Relaxed structures: P-6m2 MoC(11-20) on P21 HfZrO4(10-2) [ferroelectric hafnia (210)]

4 cells of MoC(11-20) on 1 of HfZrO4(10-2), with [1-100] along [010]; the film is strained by +0.7% and +0.4% in the plane and −0.4% along its normal. The learned potential PET-MAD placed the film on the substrate, for up to three pairs of terminations. DFT then relaxed up to 6 Å on each side of the interface, with the rest of the substrate held and the rest of the film rigid, and the same atoms of each slab alone.

The strained slab of P-6m2 MoC(11-20) alone (32 C and 32 Mo atoms), relaxed in r2SCAN+rVV10:
64
Lattice="5.0603 0 0 0 11.3616 0 0 0 23.04" pbc="T T F"
C 2.057 0.877 6.646
Mo 3.507 2.298 6.564
C 2.057 3.717 6.646
Mo 3.507 5.138 6.564
C 2.057 6.558 6.646
Mo 3.507 7.979 6.564
C 2.057 9.398 6.646
Mo 3.507 10.819 6.564
C 4.455 0.877 7.91
Mo 1.067 2.298 7.913
C 4.455 3.718 7.91
Mo 1.067 5.138 7.913
C 4.455 6.558 7.91
Mo 1.067 7.979 7.913
C 4.455 9.399 7.91
Mo 1.067 10.819 7.913
C 1.903 0.877 9.365
Mo 3.589 2.298 9.361
C 1.903 3.718 9.365
Mo 3.589 5.138 9.361
C 1.903 6.558 9.365
Mo 3.589 7.979 9.361
C 1.903 9.398 9.365
Mo 3.589 10.819 9.361
C 4.432 0.877 10.809
Mo 1.051 2.298 10.801
C 4.432 3.718 10.809
Mo 1.051 5.138 10.801
C 4.432 6.558 10.809
Mo 1.051 7.979 10.801
C 4.432 9.399 10.809
Mo 1.051 10.819 10.801
C 1.898 0.875 12.248
C 1.898 3.716 12.248
C 1.898 6.556 12.248
C 1.898 9.396 12.248
Mo 3.582 2.299 12.256
Mo 3.582 5.139 12.256
Mo 3.582 7.98 12.256
Mo 3.582 10.82 12.256
C 4.421 0.874 13.685
Mo 1.053 2.297 13.688
C 4.421 3.714 13.685
Mo 1.053 5.138 13.688
C 4.421 6.554 13.685
Mo 1.053 7.978 13.688
C 4.421 9.395 13.685
Mo 1.053 10.819 13.688
C 1.933 0.871 15.15
Mo 3.6 2.297 15.151
C 1.933 3.711 15.15
Mo 3.6 5.137 15.151
C 1.933 6.552 15.15
Mo 3.6 7.978 15.151
C 1.933 9.392 15.15
Mo 3.6 10.818 15.151
C 4.601 0.87 16.38
C 4.601 3.71 16.38
C 4.601 6.55 16.38
C 4.601 9.391 16.38
Mo 0.977 2.298 16.484
Mo 0.977 5.138 16.484
Mo 0.977 7.979 16.484
Mo 0.977 10.819 16.484
